Relaxed structures from a DFT study of a free-standing (111) film of 5 cation layers cut from polar orthorhombic (Pca21) HfO2; polar axis c, with 2 H2O taken up on each face and 1 × (H⁺ taken off on the positive face and H⁺ added on the negative face) per 45 Å² cell

They can include metastable forms, forms that only their symmetry keeps from distorting, and reference structures, such as a clean host or a free molecule. Many lattices were held, and may come from another functional. Learned potentials proposed many of the starting structures, and made any amorphous part.

A film (8 H, 20 Hf and 44 O atoms), relaxed in r2SCAN+rVV10:
72
Lattice="7.1084 0 0 3.5377 6.319 0 0 0 30.5" pbc="T T F"
H 8.747 3.709 7.022
H 5.825 3.934 7.043
O 8.185 3.241 7.646
H 4.979 6.161 7.554
O 5.657 4.589 7.727
O 0.828 0.323 8.15
O 8.794 5.752 8.289
O 3.701 2.633 8.499
Hf 3.526 4.784 9.023
Hf 1.846 1.863 9.155
Hf 7.203 4.561 9.206
Hf 5.205 1.287 9.289
O 6.812 2.521 9.475
O 3.332 0.295 9.742
O 9.117 3.756 10.075
O 5.053 4.653 10.256
O 9.932 6.314 10.432
O 1.609 1.425 11.188
O 4.573 2.025 11.153
O 7.234 4.62 11.461
Hf 3.443 0.426 11.933
Hf 5.368 3.689 12.053
Hf 8.793 3.344 12.176
Hf 7.153 0.226 12.272
O 3.364 4.452 12.397
O 6.927 2.282 12.756
O 5.459 5.72 12.945
O 5.132 0.171 13.054
O 2.822 1.967 13.321
O 5.144 3.394 14.15
O 8.133 4.038 14.09
O 7.214 0.288 14.488
Hf 6.985 2.444 14.889
Hf 8.886 5.686 15.011
Hf 5.209 5.315 15.09
Hf 3.566 2.232 15.179
O 3.355 0.125 15.251
O 3.348 4.271 15.705
O 5.42 1.413 15.867
O 1.574 2.159 15.974
O 6.385 3.988 16.263
O 4.595 6.001 17.03
O 8.688 5.413 17.105
O 3.633 2.289 17.418
Hf 3.428 4.431 17.838
Hf 1.773 1.361 17.901
Hf 5.189 1.023 18.045
O 6.899 2.11 18.146
Hf 7.081 4.229 18.138
O 6.879 6.272 18.624
O 8.936 3.408 18.799
O 5.122 4.125 18.944
O 9.934 5.994 19.19
O 1.601 1.084 19.991
O 4.567 1.691 20.006
O 7.223 4.365 20.442
Hf 3.354 0.123 20.746
Hf 8.697 2.952 20.936
Hf 5.306 3.398 20.989
Hf 3.518 6.272 21.009
O 3.22 4.141 21.127
O 6.865 1.977 21.453
O 5.278 5.473 21.636
O 8.675 6.249 22.085
O 2.763 1.617 22.151
H 5.158 0.753 22.606
H 3.452 2.077 22.674
H 8.306 4.758 22.941
O 5.008 2.959 22.998
O 8.228 3.778 23.012
H 7.32 3.548 23.275
H 4.494 3.616 23.478

A film (8 H, 20 Hf and 44 O atoms), relaxed in r2SCAN+rVV10:
72
Lattice="7.1084 0 0 3.5377 6.319 0 0 0 30.6" pbc="T T F"
H 8.726 3.714 6.983
H 5.787 3.926 7.013
H 4.954 6.171 7.507
O 8.164 3.243 7.605
O 5.628 4.59 7.692
O 0.807 0.328 8.11
O 8.777 5.752 8.248
O 3.684 2.634 8.455
Hf 3.512 4.785 8.982
Hf 1.83 1.865 9.113
Hf 5.188 1.287 9.248
Hf 7.185 4.562 9.164
O 6.793 2.524 9.436
O 3.314 0.297 9.699
O 9.103 3.756 10.034
O 5.033 4.658 10.221
O 9.913 6.316 10.392
O 1.593 1.425 11.146
O 4.552 2.026 11.111
O 7.218 4.62 11.417
Hf 3.426 0.424 11.89
Hf 5.351 3.687 12.015
Hf 8.776 3.344 12.134
Hf 7.139 0.226 12.229
O 3.346 4.453 12.36
O 6.911 2.281 12.715
O 5.444 5.718 12.903
O 5.117 0.171 13.008
O 2.803 1.965 13.281
O 8.118 4.035 14.047
O 5.126 3.391 14.11
O 7.2 0.287 14.446
Hf 6.973 2.443 14.85
Hf 5.198 5.314 15.049
Hf 8.87 5.687 14.957
Hf 3.543 2.224 15.14
O 3.344 0.122 15.195
O 3.33 4.268 15.66
O 5.404 1.413 15.825
O 1.557 2.159 15.948
O 6.372 3.985 16.218
O 4.601 6.004 16.983
O 8.653 5.418 17.052
O 3.61 2.266 17.391
Hf 3.406 4.422 17.772
Hf 1.743 1.364 17.896
Hf 5.177 1.014 17.994
O 6.878 2.114 18.104
Hf 7.072 4.229 18.094
O 8.922 3.428 18.747
O 6.868 6.268 18.651
O 5.102 4.117 18.866
O 9.964 5.994 19.093
O 1.54 1.139 20.002
O 4.663 1.651 19.992
O 7.155 4.255 20.396
Hf 3.375 0.107 20.762
Hf 5.259 3.424 20.888
O 3.295 4.104 20.949
Hf 3.49 6.204 20.932
Hf 8.733 2.992 20.984
O 5.265 5.472 21.591
O 6.918 1.876 21.675
O 8.698 6.096 21.867
O 2.838 1.628 22.124
H 8.583 5.25 22.446
H 6.505 2.081 22.545
H 3.577 2.041 22.637
O 8.326 3.845 22.846
O 5.006 2.932 22.907
H 4.913 3.674 23.508
H 8.76 3.476 23.617

A film (8 H, 20 Hf and 44 O atoms), relaxed in r2SCAN+rVV10:
72
Lattice="7.1084 0 0 3.5377 6.319 0 0 0 30.3" pbc="T T F"
H 8.728 3.716 6.982
H 5.796 3.933 7.009
H 4.958 6.17 7.509
O 8.167 3.245 7.605
O 5.634 4.593 7.69
O 0.809 0.329 8.109
O 8.779 5.755 8.248
O 3.685 2.638 8.456
Hf 3.512 4.788 8.982
Hf 1.831 1.867 9.112
Hf 5.189 1.291 9.247
Hf 7.187 4.565 9.164
O 6.794 2.527 9.435
O 3.316 0.3 9.697
O 9.103 3.759 10.033
O 5.034 4.662 10.219
O 6.376 0 10.391
O 1.593 1.427 11.144
O 4.553 2.03 11.109
O 7.219 4.623 11.417
Hf 3.426 0.428 11.888
Hf 5.352 3.691 12.013
Hf 8.778 3.346 12.133
Hf 7.14 0.229 12.227
O 3.347 4.456 12.358
O 6.912 2.284 12.712
O 5.445 5.721 12.903
O 5.117 0.176 13.008
O 2.802 1.968 13.279
O 8.119 4.039 14.045
O 5.125 3.394 14.106
O 7.199 0.29 14.444
Hf 6.973 2.444 14.845
Hf 5.195 5.318 15.049
Hf 8.87 5.69 14.957
Hf 3.545 2.23 15.138
O 3.343 0.126 15.202
O 3.331 4.273 15.661
O 5.405 1.416 15.825
O 1.556 2.162 15.941
O 6.372 3.987 16.208
O 4.59 6.003 16.991
O 8.673 5.424 17.054
O 3.616 2.282 17.38
Hf 3.405 4.431 17.784
Hf 1.755 1.366 17.89
Hf 5.173 1.022 17.995
O 6.878 2.112 18.111
Hf 7.086 4.231 18.074
O 6.866 6.266 18.592
O 8.92 3.425 18.736
O 5.11 4.099 18.873
O 9.94 5.999 19.136
O 1.599 1.117 19.98
O 4.548 1.675 19.987
O 7.175 4.331 20.338
Hf 3.369 0.094 20.714
Hf 5.29 3.416 20.854
Hf 8.667 2.996 20.963
O 3.289 4.07 21.025
Hf 10.593 6.271 20.968
O 6.838 1.973 21.465
O 5.273 5.467 21.615
O 8.682 6.141 21.902
O 2.763 1.573 22.22
H 8.561 5.268 22.436
O 8.366 3.838 22.85
H 2.248 1.177 22.93
H 3.948 2.412 22.899
H 5.447 2.001 22.998
O 4.876 2.787 22.967
H 7.547 3.658 23.318
